Relaxed structures: SiSSe

In SiSSe, one S atom in 12 was replaced by O, Cl or As. All runs used one cell of 36 atoms, in which the atoms and the lattice relaxed.

SiSSe (P-1), relaxed in r2SCAN+D3(BJ):
{"group": "P-1", "cell": {"a": 6.171, "b": 6.663, "c": 7.672, "alpha": 90.03, "beta": 90.01, "gamma": 108.25}, "sites": [["S", "2i", 0.0142, 0.2094, 0.8851], ["S", "2i", 0.4857, 0.7906, 0.3848], ["Se", "2i", 0.012, 0.2686, 0.3709], ["Se", "2i", 0.4881, 0.7312, 0.8705], ["Si", "2i", 0.124, 0.1269, 0.1316], ["Si", "2i", 0.376, 0.8731, 0.6315]]}

SiSSe (P-1), relaxed in rVV10:
{"group": "P-1", "cell": {"a": 6.25, "b": 6.672, "c": 7.693, "alpha": 90.03, "beta": 90.01, "gamma": 108.75}, "sites": [["S", "2i", 0.0133, 0.2105, 0.8833], ["S", "2i", 0.4866, 0.7895, 0.3831], ["Se", "2i", 0.0195, 0.2756, 0.3748], ["Se", "2i", 0.4805, 0.7243, 0.8745], ["Si", "2i", 0.1286, 0.131, 0.1313], ["Si", "2i", 0.3714, 0.869, 0.6312]]}

O substituting for S in SiSSe (P-1), 1 in 12, relaxed in r2SCAN+D3(BJ):
36
Lattice="-1.6182 7.6147 5.9654 -6.7209 -7.6287 0.3496 5.0134 -7.5678 5.5496" pbc="T T T"
Si -6.042 -6.591 1.034
Si -1.46 -2.777 2.278
Se -2.618 -8.564 2.997
S -2.179 -4.671 2.959
S 0.548 -2.894 2.989
Se -2.587 -0.943 2.982
Se -5.742 -6.503 3.294
O -6.726 -3.28 3.328
Si -0.315 2.843 3.629
Si -0.168 -4.794 3.66
Si -2.274 -0.952 5.243
Si -2.3 -8.63 5.258
S 3.69 -6.659 5.503
Se 0.127 -12.346 5.874
S -3.025 -6.737 5.937
Se 0.131 -4.791 5.919
Se -3.424 -2.776 5.938
S -0.252 -0.822 5.922
Se 0.109 2.915 5.869
Se -3.414 -10.484 5.961
S -0.291 -8.515 5.963
S -3.008 0.923 5.96
Se -3.388 4.815 5.983
S -6.937 -0.893 6.376
Si -1.008 -6.617 6.635
Si -0.983 1.064 6.621
Si 3.514 -2.876 7.876
Si -3.105 -2.761 8.197
S 2.659 -4.729 8.531
Se 2.572 -0.945 8.559
Se -0.7 -6.618 8.895
S -3.82 -4.653 8.883
S -1.083 -2.88 8.876
Se -0.637 1.016 8.875
Si -1.803 -4.765 9.581
Si 2.801 -0.952 10.83

O substituting for S in SiSSe (P-1), 1 in 12, relaxed in rVV10:
36
Lattice="-1.6577 7.6373 6.0458 -6.7238 -7.6477 0.3934 4.9771 -7.5835 5.5727" pbc="T T T"
Si -6.026 -6.605 1.109
Si -1.494 -2.786 2.285
Se -2.676 -8.55 3
S -2.213 -4.698 3.004
S 0.544 -2.887 3.01
Se -2.642 -0.913 2.981
Se -5.716 -6.533 3.409
O -6.737 -3.27 3.411
Si -0.173 -4.803 3.72
Si -0.314 2.86 3.701
Si -2.356 -8.647 5.3
Si -2.332 -0.953 5.283
S 3.647 -6.66 5.544
Se 0.124 -12.339 5.969
Se -3.482 -10.542 6.005
S -0.319 -8.543 6.02
S -3.082 -6.74 6.022
Se 0.122 -4.769 6.018
Se -3.51 -2.809 5.979
S -0.283 -0.837 5.981
S -3.054 0.938 6.049
Se 0.118 2.958 5.979
Se -3.463 4.797 6.031
S -6.97 -0.903 6.489
Si -1.037 -6.632 6.736
Si -1.001 1.068 6.725
Si 3.448 -2.879 7.917
Si -3.189 -2.766 8.277
S 2.596 -4.749 8.617
Se 2.485 -0.91 8.594
Se -0.733 -6.669 9.037
S -3.898 -4.673 9.01
S -1.138 -2.871 8.969
Se -0.657 0.993 9.018
Si -1.852 -4.772 9.717
Si 2.709 -0.948 10.904

Cl substituting for S in SiSSe (P-1), 1 in 12, spin-polarized, relaxed in r2SCAN+D3(BJ):
36
Lattice="-1.663 7.6217 5.9594 -6.7899 -7.5926 0.326 5.2312 -7.6545 5.667" pbc="T T T"
Si -6.214 -6.657 1
Si -1.506 -2.825 2.309
Se -2.55 -8.557 2.974
S -2.182 -4.721 3.025
S 0.527 -2.916 2.971
Se -2.624 -0.988 3.04
Se -5.84 -6.797 3.255
Cl -5.481 -3.269 3.457
Si -0.156 -4.808 3.694
Si -6.694 -4.84 4.008
Si -2.312 -8.578 5.241
Si -2.257 -0.986 5.294
S 3.763 -6.78 5.723
Se -3.549 -10.352 5.923
S -2.952 0.933 5.938
Se 0.155 -12.474 5.98
S -0.304 -8.522 5.986
S -2.996 -6.685 5.965
Se 0.194 -4.803 5.956
Se -3.352 -2.82 6.047
S -0.237 -0.871 5.981
Se 0.281 2.809 5.952
Se -3.549 4.753 6.017
S -7.217 -0.914 6.176
Si -0.981 -6.613 6.672
Si -0.943 1.029 6.658
Si -3.098 -10.155 8.155
Si -3.063 -2.783 8.302
S 3.358 -4.543 8.621
Se 2.273 -0.992 8.691
Se -0.675 -6.655 8.934
Se -0.655 1.01 8.925
S -3.818 -4.672 8.971
S -1.062 -2.932 9.034
Si -1.809 -4.831 9.674
Si 2.748 -1.046 10.92

Cl substituting for S in SiSSe (P-1), 1 in 12, spin-polarized, relaxed in rVV10:
36
Lattice="-1.6831 7.6492 6.041 -6.7657 -7.6222 0.3629 5.1657 -7.6689 5.6918" pbc="T T T"
Si -6.164 -6.686 1.068
Si -1.537 -2.828 2.319
Se -2.598 -8.551 2.974
S 0.522 -2.909 2.997
Se -2.675 -0.951 3.045
S -2.213 -4.737 3.08
Se -5.801 -6.849 3.364
Cl -5.497 -3.26 3.507
Si -0.16 -4.814 3.762
Si -6.705 -4.869 4.109
Si -2.362 -8.602 5.279
Si -2.31 -0.978 5.339
S 3.699 -6.782 5.758
Se -3.611 -10.418 5.955
S -0.325 -8.563 6.038
S -0.262 -0.869 6.04
S -3.005 0.957 6.027
Se 0.162 -12.484 6.073
S -3.036 -6.695 6.051
Se 0.198 -4.791 6.062
Se -3.414 -2.852 6.099
Se 0.262 2.865 6.051
Se -3.594 4.744 6.069
S -7.189 -0.933 6.294
Si -0.995 -6.641 6.771
Si -0.97 1.042 6.762
Si -3.134 -10.195 8.223
Si -3.112 -2.786 8.388
S 3.239 -4.57 8.681
Se 2.194 -0.954 8.731
Se -0.685 -6.711 9.073
S -3.865 -4.692 9.095
S -1.083 -2.928 9.131
Se -0.668 0.992 9.066
Si -1.829 -4.843 9.81
Si 2.663 -1.036 10.998

As substituting for S in SiSSe (P-1), 1 in 12, spin-polarized, relaxed in r2SCAN+D3(BJ):
36
Lattice="-1.6355 7.6332 5.9338 -6.7487 -7.6637 0.3801 5.0505 -7.638 5.581" pbc="T T T"
Si -6.117 -6.719 1.086
Si -1.486 -2.82 2.282
Se -2.648 -8.612 2.981
S -2.218 -4.702 2.985
S 0.528 -2.949 2.983
Se -2.584 -0.965 2.995
Se -5.805 -6.796 3.336
As -5.915 -2.863 3.271
Si -0.202 -4.829 3.688
Si -6.852 -4.884 4.025
Si -2.355 -8.636 5.245
Si -2.3 -1.008 5.258
S 3.668 -6.773 5.58
Se -3.504 -10.459 5.939
S -0.333 -8.518 5.944
S -3.059 -6.74 5.945
S -3.017 0.888 5.935
Se 0.159 2.804 5.924
Se 0.068 -12.505 5.979
Se 0.108 -4.806 5.95
Se -3.436 -2.845 5.969
S -0.294 -0.906 5.979
Se -3.452 4.773 5.959
S -7.05 -0.969 6.282
Si -1.004 0.999 6.649
Si -1.047 -6.63 6.652
Si -3.125 -10.459 8.203
Si -3.151 -2.82 8.235
S 2.924 -4.704 8.519
Se 2.388 -1.014 8.553
Se -0.737 -6.663 8.916
S -3.886 -4.713 8.915
Se -0.71 0.969 8.913
S -1.149 -2.947 8.974
Si -1.883 -4.84 9.639
Si 2.72 -1.034 10.799

As substituting for S in SiSSe (P-1), 1 in 12, spin-polarized, relaxed in rVV10:
36
Lattice="-1.6853 7.6385 5.9987 -6.7662 -7.6701 0.4374 5.0207 -7.6474 5.5968" pbc="T T T"
Si -6.121 -6.735 1.185
Si -1.527 -2.825 2.283
Se -2.713 -8.587 2.979
S -2.253 -4.721 3.035
S 0.513 -2.938 3.003
Se -2.643 -0.93 2.992
As -5.91 -2.862 3.306
Se -5.819 -6.85 3.472
Si -0.211 -4.831 3.756
Si -6.867 -4.882 4.146
Si -2.429 -8.64 5.284
Si -2.37 -1.007 5.294
S 3.629 -6.768 5.612
Se -3.607 -10.493 5.971
S -0.379 -8.544 6.002
S -3.117 -6.724 6.027
Se -3.529 -2.883 6.001
S -0.34 -0.927 6.038
S -3.078 0.905 6.016
Se 0.148 2.836 6.03
Se -3.538 4.742 5.987
Se 0.061 -12.49 6.099
Se 0.099 -4.778 6.058
S -7.106 -0.989 6.392
Si -1.039 0.996 6.749
Si -1.08 -6.637 6.753
Si -3.197 -10.474 8.273
Si -3.246 -2.828 8.309
S 2.869 -4.723 8.581
Se 2.302 -0.987 8.562
S -3.971 -4.738 9.033
Se -0.768 -6.7 9.058
S -1.218 -2.935 9.068
Se -0.749 0.933 9.053
Si -1.944 -4.844 9.778
Si 2.627 -1.036 10.845
